Relaxed crystal structures

Ba4CuO4 (R-3m), relaxed in r2SCAN:
{"group": "R-3m", "cell": {"a": 4.604, "c": 36.021}, "sites": [["Ba", "6c", 0, 0, 0.1287], ["Ba", "6c", 0, 0, 0.2808], ["Cu", "3a", 0, 0, 0], ["O", "6c", 0, 0, 0.0519], ["O", "6c", 0, 0, 0.2046]]}

Ba4CuO4 (P4/nmm), relaxed in r2SCAN:
{"group": "P4/nmm", "origin": 2, "cell": {"a": 3.882, "c": 24.723}, "sites": [["Cu", "2c", 0.25, 0.25, 0.0254], ["O", "2c", 0.25, 0.25, 0.1072], ["Ba", "2c", 0.25, 0.25, 0.2177], ["O", "2c", 0.25, 0.25, 0.3307], ["Ba", "2c", 0.25, 0.25, 0.4435], ["O", "2c", 0.25, 0.25, 0.5565], ["Ba", "2c", 0.25, 0.25, 0.6694], ["O", "2c", 0.25, 0.25, 0.7826], ["Ba", "2c", 0.25, 0.25, 0.8957]]}

Ba4CuO4 (Cmcm), relaxed in r2SCAN:
{"group": "Cmcm", "cell": {"a": 3.905, "b": 191.418, "c": 3.906}, "sites": [["Cu", "4c", 0, 0.0136, 0.25], ["Cu", "4c", 0, 0.4892, 0.25], ["Cu", "4c", 0, 0.9959, 0.25], ["Cu", "4c", 0, 0.5041, 0.25], ["O", "4c", 0, 0.0249, 0.25], ["Ba", "4c", 0, 0.4748, 0.25], ["Ba", "4c", 0, 0.0394, 0.25], ["O", "4c", 0, 0.4605, 0.25], ["O", "4c", 0, 0.0539, 0.25], ["Ba", "4c", 0, 0.446, 0.25], ["Ba", "4c", 0, 0.0685, 0.25], ["O", "4c", 0, 0.4315, 0.25], ["O", "4c", 0, 0.083, 0.25], ["Ba", "4c", 0, 0.417, 0.25], ["Ba", "4c", 0, 0.0975, 0.25], ["O", "4c", 0, 0.4025, 0.25], ["O", "4c", 0, 0.1121, 0.25], ["Ba", "4c", 0, 0.3879, 0.25], ["Ba", "4c", 0, 0.1266, 0.25], ["O", "4c", 0, 0.3734, 0.25], ["O", "4c", 0, 0.1411, 0.25], ["Ba", "4c", 0, 0.3589, 0.25], ["Ba", "4c", 0, 0.1556, 0.25], ["O", "4c", 0, 0.3444, 0.25], ["O", "4c", 0, 0.1701, 0.25], ["Ba", "4c", 0, 0.3299, 0.25], ["Ba", "4c", 0, 0.1847, 0.25], ["O", "4c", 0, 0.3153, 0.25], ["O", "4c", 0, 0.1992, 0.25], ["Ba", "4c", 0, 0.3008, 0.25], ["Ba", "4c", 0, 0.2137, 0.25], ["O", "4c", 0, 0.2863, 0.25], ["O", "4c", 0, 0.2282, 0.25], ["Ba", "4c", 0, 0.2718, 0.25], ["Ba", "4c", 0, 0.2427, 0.25], ["O", "4c", 0, 0.2573, 0.25]]}

Ba4CuO4 (P4/nmm), relaxed in r2SCAN:
{"group": "P4/nmm", "origin": 2, "cell": {"a": 3.913, "c": 95.625}, "sites": [["Cu", "2c", 0.25, 0.25, 0.0006], ["Cu", "4f", 0.75, 0.25, 0.0158], ["Cu", "2c", 0.25, 0.25, 0.0312], ["O", "2c", 0.25, 0.25, 0.0514], ["Ba", "2c", 0.25, 0.25, 0.0792], ["O", "2c", 0.25, 0.25, 0.1083], ["Ba", "2c", 0.25, 0.25, 0.1372], ["O", "2c", 0.25, 0.25, 0.1662], ["Ba", "2c", 0.25, 0.25, 0.1952], ["O", "2c", 0.25, 0.25, 0.2242], ["Ba", "2c", 0.25, 0.25, 0.2533], ["O", "2c", 0.25, 0.25, 0.2823], ["Ba", "2c", 0.25, 0.25, 0.3113], ["O", "2c", 0.25, 0.25, 0.3403], ["Ba", "2c", 0.25, 0.25, 0.3694], ["O", "2c", 0.25, 0.25, 0.3984], ["Ba", "2c", 0.25, 0.25, 0.4274], ["O", "2c", 0.25, 0.25, 0.4565], ["Ba", "2c", 0.25, 0.25, 0.4855], ["O", "2c", 0.25, 0.25, 0.5145], ["Ba", "2c", 0.25, 0.25, 0.5435], ["O", "2c", 0.25, 0.25, 0.5726], ["Ba", "2c", 0.25, 0.25, 0.6016], ["O", "2c", 0.25, 0.25, 0.6306], ["Ba", "2c", 0.25, 0.25, 0.6597], ["O", "2c", 0.25, 0.25, 0.6887], ["Ba", "2c", 0.25, 0.25, 0.7177], ["O", "2c", 0.25, 0.25, 0.7467], ["Ba", "2c", 0.25, 0.25, 0.7758], ["O", "2c", 0.25, 0.25, 0.8048], ["Ba", "2c", 0.25, 0.25, 0.8338], ["O", "2c", 0.25, 0.25, 0.8629], ["Ba", "2c", 0.25, 0.25, 0.8918], ["O", "2c", 0.25, 0.25, 0.9212], ["Ba", "2c", 0.25, 0.25, 0.9503]]}

Ba4CuO4 (R-3m), relaxed in r2SCAN:
{"group": "R-3m", "cell": {"a": 4.06, "c": 87.577}, "sites": [["Cu", "3a", 0, 0, 0], ["Cu", "3b", 0, 0, 0.5], ["O", "6c", 0, 0, 0.0204], ["Ba", "6c", 0, 0, 0.697], ["O", "6c", 0, 0, 0.3878], ["Ba", "6c", 0, 0, 0.0664], ["O", "6c", 0, 0, 0.7571], ["Ba", "6c", 0, 0, 0.4357], ["O", "6c", 0, 0, 0.1263], ["Ba", "6c", 0, 0, 0.8051]]}

Ba4CuO4 (Cm), relaxed in r2SCAN:
{"group": "Cm", "cell": {"a": 20.94, "b": 3.911, "c": 11.482, "beta": 124.52}, "sites": [["Cu", "2a", 0.048, 0, 0.056], ["Cu", "2a", 0.4825, 0, 1.0515], ["Ba", "2a", -0.0224, 0, 0.7001], ["O", "2a", 0.4716, 0, 0.5476], ["Ba", "2a", -0.0234, 0, 0.353], ["O", "2a", 0.4725, 0, 0.2065], ["O", "2a", 0.1588, 0, 0.1973], ["Ba", "2a", 0.6624, 0, 0.0309], ["O", "2a", 0.1305, 0, 0.8457], ["Ba", "2a", 0.6355, 0, 0.6816], ["O", "2a", 0.1425, 0, 0.5153], ["Ba", "2a", 0.6426, 0, 0.3514], ["O", "2a", 0.7807, 0, 0.8353], ["Ba", "2a", 0.302, 0, 0.6942], ["O", "2a", 0.8116, 0, 0.5363], ["Ba", "2a", 0.3149, 0, 0.368], ["O", "2a", 0.8157, 0, 0.1965], ["Ba", "2a", 0.3187, 0, 0.0209]]}

Ba8CuAuO8 (Cm), no spin, relaxed in r2SCAN:
{"group": "Cm", "cell": {"a": 20.799, "b": 3.918, "c": 11.65, "beta": 123.86}, "sites": [["Cu", "2a", 0.0793, 0, 0.0342], ["Au", "2a", 0.4964, 0, 0.9173], ["Ba", "2a", -0.0007, 0, 0.6666], ["O", "2a", 0.4962, 0, 0.5224], ["Ba", "2a", 0.0004, 0, 0.3368], ["O", "2a", 0.5073, 0, 0.2087], ["O", "2a", 0.1829, 0, 0.169], ["Ba", "2a", 0.6954, 0, 0.0001], ["O", "2a", 0.1552, 0, 0.8181], ["Ba", "2a", 0.6635, 0, 0.6607], ["O", "2a", 0.1664, 0, 0.4877], ["Ba", "2a", 0.6521, 0, 0.3085], ["O", "2a", 0.8109, 0, 0.8063], ["Ba", "2a", 0.3157, 0, 0.6412], ["O", "2a", 0.8384, 0, 0.5004], ["Ba", "2a", 0.3383, 0, 0.3371], ["O", "2a", 0.842, 0, 0.1619], ["Ba", "2a", 0.3634, 0, 0.0001]]}

Ba4CuO4 (Cmc21), relaxed in r2SCAN:
{"group": "Cmc2_1", "cell": {"a": 95.212, "b": 5.562, "c": 5.543}, "sites": [["Ba", "8b", 0.0319, 0.2443, 0.0008], ["Ba", "8b", 0.0611, 0.2518, 0.5003], ["Ba", "8b", 0.0901, 0.2494, 1.0002], ["Ba", "8b", 0.1192, 0.2502, 0.5002], ["Ba", "8b", 0.1482, 0.2499, 1.0001], ["Ba", "8b", 0.1773, 0.25, 0.5001], ["Ba", "8b", 0.2064, 0.25, 0], ["Ba", "8b", 0.2355, 0.25, 0.5], ["Cu", "4a", 0, 0.0521, 0.1926], ["Cu", "4a", 0, 0.3693, 0.8745], ["Cu", "8b", 0.0126, 0.2728, 0.4986], ["O", "8b", 0.0328, 0.26, 0.4991], ["O", "8b", 0.0609, 0.2466, 0.0003], ["O", "8b", 0.0901, 0.2516, 0.5002], ["O", "8b", 0.1191, 0.2495, 0.0002], ["O", "8b", 0.1482, 0.2503, 0.5001], ["O", "8b", 0.1773, 0.25, 0], ["O", "8b", 0.2064, 0.2501, 0.5], ["O", "8b", 0.2355, 0.25, 0]]}

Ba4CuO4 (I4/mmm), no spin, relaxed in r2SCAN:
{"group": "I4/mmm", "cell": {"a": 3.917, "c": 190.965}, "sites": [["Cu", "2a", 0, 0, 0], ["Cu", "2b", 0, 0, 0.5], ["Cu", "8g", 0, 0.5, 0.0078], ["Cu", "4e", 0, 0, 0.0154], ["O", "4e", 0, 0, 0.0255], ["Ba", "4e", 0, 0, 0.0394], ["O", "4e", 0, 0, 0.054], ["Ba", "4e", 0, 0, 0.0685], ["O", "4e", 0, 0, 0.083], ["Ba", "4e", 0, 0, 0.0975], ["O", "4e", 0, 0, 0.112], ["Ba", "4e", 0, 0, 0.1266], ["O", "4e", 0, 0, 0.1411], ["Ba", "4e", 0, 0, 0.1556], ["O", "4e", 0, 0, 0.1701], ["Ba", "4e", 0, 0, 0.1847], ["O", "4e", 0, 0, 0.1992], ["Ba", "4e", 0, 0, 0.2137], ["O", "4e", 0, 0, 0.2282], ["Ba", "4e", 0, 0, 0.2427], ["O", "4e", 0, 0, 0.2573], ["Ba", "4e", 0, 0, 0.2718], ["O", "4e", 0, 0, 0.2863], ["Ba", "4e", 0, 0, 0.3008], ["O", "4e", 0, 0, 0.3153], ["Ba", "4e", 0, 0, 0.3299], ["O", "4e", 0, 0, 0.3444], ["Ba", "4e", 0, 0, 0.3589], ["O", "4e", 0, 0, 0.3734], ["Ba", "4e", 0, 0, 0.388], ["O", "4e", 0, 0, 0.4025], ["Ba", "4e", 0, 0, 0.417], ["O", "4e", 0, 0, 0.4316], ["Ba", "4e", 0, 0, 0.4461], ["O", "4e", 0, 0, 0.4608], ["Ba", "4e", 0, 0, 0.4753]]}
